Relaxed structures: C2/m HgCdO2(11-1) on P21/m Zn3Mo2O9(001)

5 cells of HgCdO2(11-1) on 2 of Zn3Mo2O9(001), with [011] along [010]; the film is strained by −1.6% and −3.4% in the plane and +4.7% along its normal. The learned potential PET-MAD placed the film on the substrate, for up to three pairs of terminations. DFT then relaxed up to 6 Å on each side of the interface, with the rest of the substrate held and the rest of the film rigid, and the same atoms of each slab alone.

The interface (40 Cd, 40 Hg, 24 Mo, 188 O and 36 Zn atoms), relaxed in r2SCAN+rVV10:
328
Lattice="7.0909 0 0 0 15.4428 0 0 0 57.6" pbc="T T F"
O 5.316 3.381 6.597
O 5.316 11.102 6.597
O 1.771 4.559 6.673
O 1.771 12.28 6.673
Zn 3.543 3.959 6.754
Zn 7.089 3.959 6.755
Zn 3.543 11.681 6.754
Zn 7.089 11.681 6.755
O 5.312 0.161 7.723
O 5.312 7.882 7.723
Zn 5.316 2.074 8.027
O 0.332 2.291 8.027
O 3.212 2.291 8.028
Zn 5.316 9.796 8.027
O 0.332 10.012 8.027
O 3.212 10.012 8.028
O 3.875 5.458 8.239
O 6.758 5.463 8.234
O 3.875 13.179 8.239
O 6.758 13.184 8.234
Zn 1.77 5.648 8.276
Zn 1.77 13.369 8.276
O 1.772 7.57 8.431
O 1.772 15.291 8.431
Mo 5.315 6.405 8.666
Mo 5.315 14.127 8.666
Mo 1.772 1.564 8.769
Mo 1.772 9.286 8.769
O 5.317 2.199 9.994
O 5.317 9.92 9.994
O 1.774 5.049 10.155
O 1.774 12.77 10.155
O 5.317 6.798 10.377
O 5.317 14.52 10.377
O 1.771 1.802 10.503
O 1.771 9.523 10.503
Mo 5.318 2.426 11.729
Mo 5.318 10.147 11.729
Mo 1.773 5.428 11.866
Mo 1.773 13.149 11.866
O 5.318 4.16 12.023
O 5.318 11.881 12.023
Zn 5.318 6.088 12.196
Zn 5.318 13.809 12.196
O 0.34 6.386 12.306
O 3.205 6.386 12.306
O 0.34 14.108 12.306
O 3.205 14.108 12.306
Zn 1.773 1.994 12.431
Zn 1.773 9.715 12.431
O 3.886 1.674 12.471
O 6.75 1.674 12.471
O 3.886 9.396 12.471
O 6.75 9.396 12.471
O 1.773 3.917 12.774
O 1.773 11.638 12.774
O 5.318 7.024 13.906
O 5.318 14.746 13.906
Zn 0 0.067 13.952
Zn 3.545 0.067 13.952
O 1.773 0.83 13.999
Zn 0 7.788 13.952
Zn 3.545 7.788 13.952
O 1.773 8.552 13.999
O 5.318 3.938 15.131
O 5.318 11.659 15.131
O 0.341 6.18 15.434
O 3.205 6.18 15.434
O 0.341 13.901 15.434
O 3.205 13.901 15.434
Zn 5.318 5.861 15.473
Zn 5.318 13.582 15.473
O 3.886 1.468 15.599
O 6.751 1.468 15.599
O 3.886 9.19 15.599
O 6.751 9.19 15.599
Zn 1.773 1.767 15.709
Zn 1.773 9.488 15.709
O 1.773 3.695 15.882
O 1.773 11.416 15.882
Mo 5.318 2.427 16.039
Mo 5.318 10.148 16.039
Mo 1.773 5.428 16.176
Mo 1.773 13.15 16.176
O 5.318 5.999 17.41
O 5.318 13.72 17.41
O 1.773 1.165 17.566
O 1.773 8.886 17.566
O 5.318 2.796 17.757
O 5.318 10.517 17.757
O 1.773 5.683 17.914
O 1.773 13.404 17.914
Mo 5.318 6.253 19.147
Mo 5.318 13.975 19.147
Mo 1.773 1.534 19.284
Mo 1.773 9.255 19.284
O 5.318 0.266 19.441
O 5.318 7.987 19.441
Zn 5.318 2.194 19.615
Zn 5.318 9.915 19.615
O 0.34 2.492 19.724
O 3.205 2.492 19.724
O 0.34 10.214 19.724
O 3.205 10.214 19.724
Zn 1.773 5.821 19.85
Zn 1.773 13.543 19.85
O 3.886 5.502 19.89
O 6.75 5.502 19.89
O 3.886 13.223 19.89
O 6.75 13.223 19.89
O 1.773 0.023 20.193
O 1.773 7.744 20.193
O 5.318 3.13 21.325
O 5.318 10.852 21.325
Zn 0 3.894 21.371
Zn 3.545 3.894 21.371
O 1.773 4.658 21.417
Zn 0 11.615 21.371
Zn 3.545 11.615 21.371
O 1.773 12.379 21.417
O 5.318 0.044 22.549
O 5.318 7.765 22.549
O 3.174 2.173 22.683
O 0.316 2.27 22.827
Zn 5.303 1.956 22.862
O 3.884 5.265 22.935
Zn 5.371 9.708 22.922
O 0.398 9.978 22.89
O 3.262 9.991 22.852
O 6.7 12.992 22.959
O 3.863 13.034 23.079
Zn 1.754 13.255 23.147
O 6.742 5.319 23.167
Zn 1.755 5.55 23.182
O 1.841 7.491 23.192
O 1.681 15.175 23.277
Mo 5.257 6.261 23.445
Mo 1.76 1.472 23.49
Mo 5.319 13.976 23.461
Mo 1.845 9.201 23.578
O 5.193 2.415 24.741
O 5.451 9.935 24.863
O 1.579 12.535 24.929
O 1.896 5.128 25.11
O 4.974 6.693 25.131
O 1.884 1.791 25.202
O 5.421 14.336 25.18
O 1.941 9.33 25.327
Mo 5.319 2.267 26.484
Mo 5.582 10.062 26.613
Mo 1.732 12.876 26.652
Mo 1.547 5.298 26.824
Zn 5.015 5.778 26.788
O 7.075 6.144 26.833
O 6.754 1.32 26.857
O 3.27 13.683 26.97
Zn 5.412 13.743 27.027
O 3.872 1.448 27.086
Zn 1.669 1.649 27.113
O 5.685 11.763 27.112
O 5.305 3.927 27.17
O 6.973 9.199 27.26
Zn 2.076 9.38 27.251
O 0.444 13.934 27.255
O 1.495 3.618 27.395
O 3.112 6.076 27.442
O 4.149 9.341 27.387
O 1.685 11.338 27.537
O 5.229 14.446 28.864
O 1.816 1.102 29.023
O 2.173 8.551 29.05
Hg 3.493 15.431 29.06
O 0.937 5.479 29.172
O 6.391 2.253 29.446
Cd 6.978 0.137 29.628
O 3.715 11.592 29.554
Hg 6.393 6.437 29.707
Cd 1.188 3.321 29.787
Cd 2.818 6.426 29.8
Hg 4.774 3.226 29.945
Hg 0.606 9.449 29.878
Cd 4.117 9.475 29.853
Cd 5.627 12.504 29.944
Hg 2.092 12.561 30.028
O 4.762 7.351 30.379
O 3.151 4.22 30.453
O 0.439 13.558 30.495
O 6.112 10.389 30.556
O 6.584 0.406 31.971
O 2.285 6.585 32.044
O 0.849 3.438 32.071
O 3.661 9.597 32.115
O 5.113 12.778 32.175
Hg 4.97 1.343 32.641
Cd 2.8 4.447 32.704
Hg 6.351 4.407 32.741
Hg 0.707 7.537 32.744
Cd 4.26 7.511 32.713
Cd 7.078 13.731 32.732
Cd 1.343 1.377 32.779
Hg 2.096 10.598 32.777
Cd 5.626 10.616 32.758
Hg 3.526 13.76 32.778
O 3.355 2.27 33.347
O 4.777 5.391 33.416
O 6.205 8.479 33.438
O 0.529 11.604 33.439
O 1.931 14.743 33.409
O 0.845 1.658 34.94
O 2.264 4.747 34.94
O 3.682 7.835 34.94
O 5.1 10.924 34.94
O 6.518 14.012 34.94
Cd 2.791 2.522 35.658
Hg 6.336 2.521 35.658
Hg 0.663 5.609 35.658
Cd 4.21 5.61 35.658
Hg 2.082 8.698 35.658
Cd 5.628 8.699 35.658
Hg 3.5 11.786 35.658
Cd 7.046 11.787 35.658
Cd 1.373 14.876 35.658
Hg 4.918 14.875 35.658
O 3.318 0.295 36.376
O 4.736 3.384 36.376
O 6.154 6.472 36.376
O 0.482 9.561 36.376
O 1.9 12.649 36.376
O 2.422 2.778 37.906
O 3.84 5.867 37.906
O 5.258 8.955 37.906
O 6.676 12.044 37.906
O 1.004 15.132 37.906
Cd 2.949 0.553 38.624
Hg 6.494 0.552 38.624
Hg 0.821 3.641 38.624
Cd 4.368 3.642 38.624
Hg 2.24 6.729 38.624
Cd 5.786 6.73 38.624
Cd 0.113 9.819 38.624
Hg 3.658 9.818 38.624
Cd 1.531 12.907 38.624
Hg 5.076 12.906 38.624
O 4.894 1.415 39.342
O 6.312 4.503 39.342
O 0.64 7.592 39.342
O 2.058 10.681 39.342
O 3.476 13.769 39.342
O 2.58 0.81 40.872
O 3.998 3.898 40.872
O 5.416 6.987 40.872
O 6.834 10.075 40.872
O 1.161 13.164 40.872
Hg 0.979 1.672 41.59
Cd 4.526 1.673 41.59
Hg 2.398 4.761 41.59
Cd 5.944 4.762 41.59
Hg 3.816 7.849 41.59
Cd 0.271 7.85 41.59
Cd 1.689 10.939 41.59
Hg 5.234 10.938 41.59
Cd 3.107 14.027 41.59
Hg 6.652 14.026 41.59
O 6.47 2.535 42.308
O 0.798 5.623 42.308
O 2.216 8.712 42.308
O 3.634 11.8 42.308
O 5.052 14.889 42.308
O 4.156 1.929 43.838
O 5.574 5.018 43.838
O 6.992 8.107 43.838
O 1.319 11.195 43.838
O 2.738 14.284 43.838
Hg 2.556 2.792 44.556
Cd 6.102 2.793 44.557
Cd 0.429 5.882 44.557
Hg 3.974 5.88 44.556
Cd 1.847 8.97 44.557
Hg 5.392 8.969 44.556
Cd 3.265 12.059 44.557
Hg 6.81 12.058 44.556
Hg 1.137 15.146 44.556
Cd 4.684 15.147 44.557
O 6.628 0.566 45.274
O 0.956 3.655 45.274
O 2.374 6.743 45.274
O 3.792 9.832 45.274
O 5.21 12.92 45.274
O 5.561 2.973 46.8
O 6.979 6.061 46.8
O 1.306 9.15 46.8
O 2.724 12.238 46.8
O 4.143 15.327 46.8
Hg 2.56 0.858 47.432
Hg 3.978 3.947 47.432
Hg 5.397 7.035 47.432
Hg 6.815 10.124 47.432
Hg 1.142 13.212 47.432
Cd 6.095 0.863 47.505
Cd 0.422 3.951 47.505
Cd 1.84 7.04 47.505
Cd 3.259 10.129 47.505
Cd 4.677 13.217 47.505
O 0.984 1.827 48.076
O 2.402 4.916 48.076
O 3.82 8.004 48.076
O 5.238 11.093 48.076
O 6.656 14.181 48.076
O 5.688 1.047 49.834
O 0.015 4.135 49.834
O 1.434 7.224 49.834
O 2.852 10.312 49.834
O 4.27 13.401 49.834
Cd 0.621 1.965 50.316
Cd 2.039 5.054 50.316
Cd 3.458 8.142 50.316
Cd 4.876 11.231 50.316
Cd 6.294 14.32 50.316
Hg 4.069 2.022 50.416
Hg 5.487 5.111 50.416
Hg 6.906 8.2 50.416
Hg 1.233 11.288 50.416
Hg 2.651 14.377 50.416
O 2.456 2.978 50.982
O 3.874 6.067 50.982
O 5.292 9.156 50.982
O 6.71 12.244 50.982
O 1.037 15.333 50.982

The strained slab of C2/m HgCdO2(11-1) alone (40 Cd, 40 Hg and 80 O atoms), relaxed in r2SCAN+rVV10:
160
Lattice="7.0909 0 0 0 15.4428 0 0 0 35.84" pbc="T T F"
O 6.503 2.309 7.029
O 0.83 5.397 7.029
O 2.249 8.486 7.029
O 3.667 11.574 7.029
O 5.085 14.663 7.029
Hg 3.475 0.177 7.617
Hg 4.893 3.265 7.617
Hg 6.311 6.354 7.617
Hg 0.638 9.443 7.617
Hg 2.057 12.531 7.617
Cd 6.916 0.238 7.709
Cd 1.243 3.326 7.709
Cd 2.662 6.415 7.709
Cd 4.08 9.503 7.709
Cd 5.498 12.592 7.709
O 1.849 1.157 8.197
O 3.267 4.246 8.197
O 4.685 7.334 8.197
O 6.104 10.423 8.197
O 0.431 13.511 8.197
O 6.543 0.376 9.946
O 0.87 3.464 9.946
O 2.289 6.553 9.945
O 3.707 9.642 9.945
O 5.125 12.73 9.945
Cd 1.427 1.343 10.529
Cd 2.845 4.431 10.529
Cd 4.264 7.52 10.529
Cd 5.682 10.608 10.529
Cd 0.009 13.697 10.529
Hg 4.963 1.348 10.597
Hg 6.381 4.437 10.597
Hg 0.709 7.526 10.597
Hg 2.127 10.614 10.596
Hg 3.545 13.703 10.596
O 3.375 2.324 11.233
O 4.793 5.412 11.233
O 6.211 8.501 11.233
O 0.539 11.589 11.233
O 1.957 14.678 11.233
O 0.886 1.639 12.757
O 2.304 4.727 12.757
O 3.722 7.816 12.757
O 5.14 10.905 12.757
O 6.559 13.993 12.757
Cd 2.832 2.502 13.475
Hg 6.377 2.501 13.474
Hg 0.704 5.59 13.474
Cd 4.25 5.591 13.475
Hg 2.122 8.678 13.474
Cd 5.668 8.68 13.475
Hg 3.54 11.767 13.474
Cd 7.086 11.768 13.475
Cd 1.414 14.857 13.475
Hg 4.958 14.856 13.474
O 3.358 0.276 14.193
O 4.777 3.364 14.193
O 6.195 6.453 14.193
O 0.522 9.541 14.193
O 1.94 12.63 14.193
O 2.462 2.759 15.723
O 3.88 5.847 15.723
O 5.298 8.936 15.723
O 6.716 12.024 15.723
O 1.044 15.113 15.723
Cd 2.99 0.534 16.441
Hg 6.534 0.533 16.44
Hg 0.862 3.621 16.44
Cd 4.408 3.622 16.441
Hg 2.28 6.71 16.44
Cd 5.826 6.711 16.441
Cd 0.153 9.799 16.441
Hg 3.698 9.798 16.44
Cd 1.571 12.888 16.441
Hg 5.116 12.887 16.44
O 4.934 1.395 17.159
O 6.353 4.484 17.159
O 0.68 7.573 17.159
O 2.098 10.661 17.159
O 3.516 13.75 17.159
O 2.62 0.79 18.689
O 4.038 3.879 18.689
O 5.456 6.967 18.689
O 6.874 10.056 18.689
O 1.202 13.144 18.689
Hg 1.02 1.653 19.407
Cd 4.566 1.654 19.407
Hg 2.438 4.741 19.407
Cd 5.984 4.742 19.407
Cd 0.311 7.831 19.407
Hg 3.856 7.83 19.407
Cd 1.729 10.919 19.407
Hg 5.274 10.918 19.407
Cd 3.148 14.008 19.407
Hg 6.692 14.007 19.407
O 6.511 2.515 20.125
O 0.838 5.604 20.125
O 2.256 8.693 20.125
O 3.674 11.781 20.125
O 5.092 14.87 20.125
O 4.196 1.91 21.655
O 5.614 4.999 21.655
O 7.032 8.087 21.655
O 1.36 11.176 21.655
O 2.778 14.264 21.655
Hg 2.596 2.773 22.373
Cd 6.142 2.774 22.373
Cd 0.469 5.862 22.373
Hg 4.014 5.861 22.373
Hg 5.432 8.95 22.373
Cd 1.887 8.951 22.373
Cd 3.306 12.039 22.373
Hg 6.85 12.038 22.373
Hg 1.178 15.127 22.373
Cd 4.724 15.128 22.373
O 6.669 0.547 23.091
O 0.996 3.635 23.091
O 2.414 6.724 23.091
O 3.832 9.812 23.091
O 5.25 12.901 23.091
O 5.601 2.953 24.617
O 7.019 6.042 24.617
O 1.347 9.13 24.617
O 2.765 12.219 24.617
O 4.183 15.307 24.617
Hg 2.601 0.839 25.249
Hg 4.019 3.927 25.249
Hg 5.437 7.016 25.249
Hg 6.855 10.104 25.249
Hg 1.182 13.193 25.249
Cd 6.135 0.843 25.322
Cd 0.463 3.932 25.322
Cd 1.881 7.021 25.322
Cd 3.299 10.109 25.322
Cd 4.717 13.198 25.322
O 1.024 1.808 25.893
O 2.442 4.896 25.893
O 3.86 7.985 25.893
O 5.279 11.073 25.893
O 6.697 14.162 25.893
O 5.728 1.027 27.651
O 0.056 4.116 27.651
O 1.474 7.204 27.651
O 2.892 10.293 27.651
O 4.31 13.382 27.651
Cd 0.662 1.946 28.133
Cd 2.08 5.035 28.133
Cd 3.498 8.123 28.133
Cd 4.916 11.212 28.133
Cd 6.334 14.3 28.133
Hg 4.11 2.003 28.233
Hg 5.528 5.091 28.233
Hg 6.946 8.18 28.233
Hg 1.273 11.269 28.233
Hg 2.691 14.357 28.233
O 2.496 2.959 28.798
O 3.914 6.048 28.798
O 5.332 9.136 28.798
O 6.75 12.225 28.798
O 1.078 15.313 28.798

The interface (40 Cd, 40 Hg, 24 Mo, 188 O and 36 Zn atoms), relaxed in r2SCAN+rVV10:
328
Lattice="7.0909 0 0 0 15.4428 0 0 0 57.6" pbc="T T F"
O 5.319 0.203 6.598
O 5.319 7.924 6.598
O 3.292 2.394 6.944
O 3.792 5.528 6.949
O 3.292 10.116 6.944
O 3.792 13.249 6.949
O 0.253 2.396 6.951
O 6.844 5.529 6.952
O 0.253 10.117 6.951
O 6.844 13.25 6.952
Zn 5.316 2.044 7.13
Zn 5.316 9.766 7.13
O 1.771 7.71 7.178
O 1.771 15.431 7.178
Zn 1.771 5.798 7.291
Zn 1.771 13.52 7.291
Mo 5.317 6.35 7.393
Mo 5.317 14.071 7.393
Mo 1.773 1.704 7.585
Mo 1.773 9.425 7.585
O 5.31 2.271 9.022
O 1.778 5.024 9.049
O 5.31 9.992 9.022
O 1.778 12.745 9.049
O 5.315 6.626 9.134
O 5.315 14.347 9.134
O 1.776 1.819 9.345
O 1.776 9.54 9.345
Mo 5.319 2.496 10.751
Mo 1.774 5.426 10.761
Mo 5.319 10.218 10.751
Mo 1.774 13.148 10.761
O 5.325 4.222 11.049
Zn 5.318 6.159 11.029
O 5.325 11.943 11.049
Zn 5.318 13.88 11.029
O 0.344 6.393 11.174
O 3.205 6.393 11.176
O 0.344 14.114 11.174
O 3.205 14.114 11.176
Zn 1.773 1.985 11.293
Zn 1.773 9.707 11.293
O 3.878 1.727 11.446
O 6.761 1.722 11.438
O 3.878 9.448 11.446
O 6.761 9.443 11.438
O 1.773 3.917 11.661
O 1.773 11.638 11.661
Zn 0 0.067 12.839
Zn 3.545 0.067 12.839
O 5.318 7.024 12.793
Zn 0 7.788 12.839
Zn 3.545 7.788 12.839
O 5.318 14.746 12.793
O 1.773 0.83 12.885
O 1.773 8.552 12.885
O 5.318 3.938 14.017
O 5.318 11.659 14.017
O 0.341 6.18 14.321
O 3.205 6.18 14.321
O 0.341 13.901 14.321
O 3.205 13.901 14.321
Zn 5.318 5.861 14.36
Zn 5.318 13.582 14.36
O 3.886 1.468 14.486
O 6.751 1.468 14.486
O 3.886 9.19 14.486
O 6.751 9.19 14.486
Zn 1.773 1.767 14.595
Zn 1.773 9.488 14.595
O 1.773 3.695 14.769
O 1.773 11.416 14.769
Mo 5.318 2.427 14.926
Mo 5.318 10.148 14.926
Mo 1.773 5.428 15.063
Mo 1.773 13.15 15.063
O 5.318 5.999 16.296
O 5.318 13.72 16.296
O 1.773 1.165 16.453
O 1.773 8.886 16.453
O 5.318 2.796 16.644
O 5.318 10.517 16.644
O 1.773 5.683 16.8
O 1.773 13.404 16.8
Mo 5.318 6.253 18.034
Mo 5.318 13.975 18.034
Mo 1.773 1.534 18.171
Mo 1.773 9.255 18.171
O 5.318 0.266 18.328
O 5.318 7.987 18.328
Zn 5.318 2.194 18.502
Zn 5.318 9.915 18.502
O 0.34 2.492 18.611
O 3.205 2.492 18.611
O 0.34 10.214 18.611
O 3.205 10.214 18.611
Zn 1.773 5.821 18.737
Zn 1.773 13.543 18.737
O 3.886 5.502 18.776
O 6.75 5.502 18.776
O 3.886 13.223 18.776
O 6.75 13.223 18.776
O 1.773 0.023 19.08
O 1.773 7.744 19.08
O 5.318 3.13 20.212
O 5.318 10.852 20.212
Zn 0 3.894 20.258
Zn 3.545 3.894 20.258
O 1.773 4.658 20.304
Zn 0 11.615 20.258
Zn 3.545 11.615 20.258
O 1.773 12.379 20.304
O 5.318 0.044 21.436
O 5.318 7.765 21.436
O 0.341 2.286 21.739
O 3.205 2.286 21.739
O 0.341 10.008 21.739
O 3.205 10.008 21.739
Zn 5.318 1.967 21.779
Zn 5.318 9.688 21.779
O 3.886 5.296 21.904
O 6.751 5.296 21.904
O 3.886 13.017 21.904
O 6.751 13.017 21.904
Zn 1.773 5.594 22.014
Zn 1.773 13.316 22.014
O 1.773 7.522 22.188
O 1.773 15.243 22.188
Mo 5.318 6.254 22.345
Mo 5.318 13.976 22.345
Mo 1.773 1.534 22.481
Mo 1.773 9.256 22.481
O 5.353 2.174 23.715
O 5.369 9.743 23.704
O 1.857 4.939 23.842
O 1.634 12.483 23.806
O 5.308 6.618 24.059
O 5.377 14.356 24.055
O 1.749 1.796 24.218
O 1.763 9.495 24.22
Mo 5.363 2.412 25.449
Mo 5.258 10.037 25.422
Mo 1.808 5.374 25.539
Mo 1.766 12.923 25.5
O 5.024 11.758 25.659
O 3.133 14.017 25.701
O 5.49 4.12 25.818
Zn 5.338 6.043 25.929
O 0.401 6.409 25.862
Zn 5.314 13.627 25.881
O 3.267 6.265 26.021
O 3.89 9.147 26.104
O 0.302 13.771 26.075
O 6.722 1.564 26.229
O 3.865 1.795 26.17
Zn 1.697 1.988 26.216
O 6.747 9.495 26.238
Zn 1.834 9.596 26.16
O 1.682 3.894 26.473
O 1.997 11.509 26.528
Zn 3.529 15.435 27.181
Zn 0.001 7.798 27.392
O 5.191 14.721 27.441
O 1.812 0.552 27.503
Zn 7.066 15.302 27.473
O 5.458 6.944 27.624
Zn 3.568 7.671 27.674
O 1.727 8.453 27.704
O 3.022 6.086 29.094
O 5.847 12.06 29.11
O 1.506 2.922 29.214
O 4.32 8.97 29.166
O 0.011 15.171 29.47
Hg 4.218 13.046 29.658
Cd 1.954 0.805 29.835
Hg 6.974 3.822 29.809
Cd 3.314 3.954 29.842
Hg 2.726 9.989 29.789
Hg 1.421 6.941 29.901
Cd 5.008 6.86 29.941
Cd 6.191 10.022 29.868
Cd 0.568 13.044 29.922
Hg 5.469 0.728 29.975
O 2.586 14.026 30.293
O 3.893 1.798 30.446
O 5.332 4.71 30.465
O 6.895 7.921 30.53
O 1.116 10.933 30.46
O 1.521 0.93 32.096
O 2.914 4.064 32.094
O 4.374 7.109 32.109
O 5.762 10.205 32.094
O 0.119 13.278 32.137
Cd 3.466 1.931 32.732
Cd 4.896 4.977 32.749
Cd 0.661 11.152 32.739
Cd 2.096 14.258 32.686
Hg 7.031 1.892 32.774
Hg 1.337 5.015 32.781
Hg 2.796 8.089 32.769
Cd 6.334 8.099 32.765
Hg 4.187 11.187 32.753
Hg 5.622 14.255 32.775
O 5.445 2.864 33.441
O 6.84 5.971 33.445
O 2.612 12.163 33.428
O 4.03 15.239 33.41
O 1.218 9.056 33.455
O 2.931 2.215 34.95
O 4.35 5.303 34.95
O 5.768 8.392 34.95
O 0.095 11.48 34.95
O 1.513 14.569 34.95
Hg 1.331 3.077 35.668
Cd 4.877 3.078 35.668
Hg 2.749 6.166 35.668
Cd 6.296 6.167 35.668
Cd 0.623 9.255 35.668
Hg 4.168 9.254 35.668
Cd 2.041 12.344 35.668
Hg 5.586 12.343 35.668
Cd 3.459 15.432 35.668
Hg 7.004 15.431 35.668
O 5.404 0.851 36.386
O 6.822 3.94 36.386
O 1.15 7.029 36.386
O 2.568 10.117 36.386
O 3.986 13.206 36.386
O 3.09 0.246 37.916
O 4.508 3.335 37.916
O 5.926 6.423 37.916
O 0.253 9.512 37.916
O 1.671 12.6 37.916
Hg 1.489 1.109 38.634
Cd 5.035 1.11 38.634
Hg 2.908 4.197 38.634
Cd 6.454 4.198 38.634
Cd 0.781 7.287 38.634
Hg 4.326 7.286 38.634
Cd 2.199 10.375 38.634
Hg 5.744 10.374 38.634
Hg 0.071 13.463 38.634
Cd 3.617 13.464 38.634
O 6.98 1.971 39.352
O 1.308 5.06 39.352
O 2.726 8.149 39.352
O 4.144 11.237 39.352
O 5.562 14.326 39.352
O 4.666 1.366 40.882
O 6.084 4.455 40.882
O 0.411 7.543 40.882
O 1.829 10.632 40.882
O 3.247 13.72 40.882
Hg 3.065 2.228 41.6
Cd 6.612 2.229 41.601
Cd 0.939 5.318 41.601
Hg 4.484 5.317 41.6
Cd 2.357 8.407 41.601
Hg 5.902 8.406 41.6
Hg 0.229 11.494 41.6
Cd 3.775 11.495 41.601
Hg 1.647 14.583 41.6
Cd 5.193 14.584 41.601
O 0.047 0.003 42.318
O 1.465 3.091 42.318
O 2.884 6.18 42.318
O 4.302 9.268 42.318
O 5.72 12.357 42.318
O 6.242 2.486 43.848
O 0.569 5.574 43.848
O 1.987 8.663 43.848
O 3.405 11.752 43.848
O 4.824 14.84 43.848
Hg 3.223 0.26 44.566
Cd 6.77 0.261 44.567
Cd 1.097 3.349 44.567
Hg 4.642 3.348 44.566
Cd 2.515 6.438 44.567
Hg 6.06 6.437 44.566
Hg 0.387 9.525 44.566
Cd 3.933 9.527 44.567
Hg 1.805 12.614 44.566
Cd 5.351 12.615 44.567
O 1.623 1.123 45.284
O 3.042 4.211 45.284
O 4.46 7.3 45.284
O 5.878 10.388 45.284
O 0.205 13.477 45.284
O 6.229 0.441 46.81
O 0.556 3.529 46.81
O 1.974 6.618 46.81
O 3.392 9.706 46.81
O 4.81 12.795 46.81
Hg 4.646 1.415 47.443
Hg 6.064 4.503 47.443
Hg 0.392 7.592 47.443
Hg 1.81 10.68 47.443
Hg 3.228 13.769 47.443
Cd 1.09 1.419 47.515
Cd 2.508 4.508 47.515
Cd 3.926 7.596 47.515
Cd 5.345 10.685 47.515
Cd 6.763 13.774 47.515
O 3.07 2.383 48.086
O 4.488 5.472 48.086
O 5.906 8.561 48.086
O 0.233 11.649 48.086
O 1.652 14.738 48.086
O 0.683 1.603 49.844
O 2.102 4.692 49.844
O 3.52 7.78 49.844
O 4.938 10.869 49.844
O 6.356 13.957 49.844
Cd 2.707 2.522 50.326
Cd 4.126 5.61 50.326
Cd 5.544 8.699 50.326
Cd 6.962 11.787 50.326
Cd 1.289 14.876 50.326
Hg 6.155 2.579 50.426
Hg 0.483 5.667 50.426
Hg 1.901 8.756 50.426
Hg 3.319 11.845 50.426
Hg 4.737 14.933 50.426
O 3.123 0.446 50.992
O 4.542 3.535 50.992
O 5.96 6.623 50.992
O 0.287 9.712 50.992
O 1.705 12.801 50.992
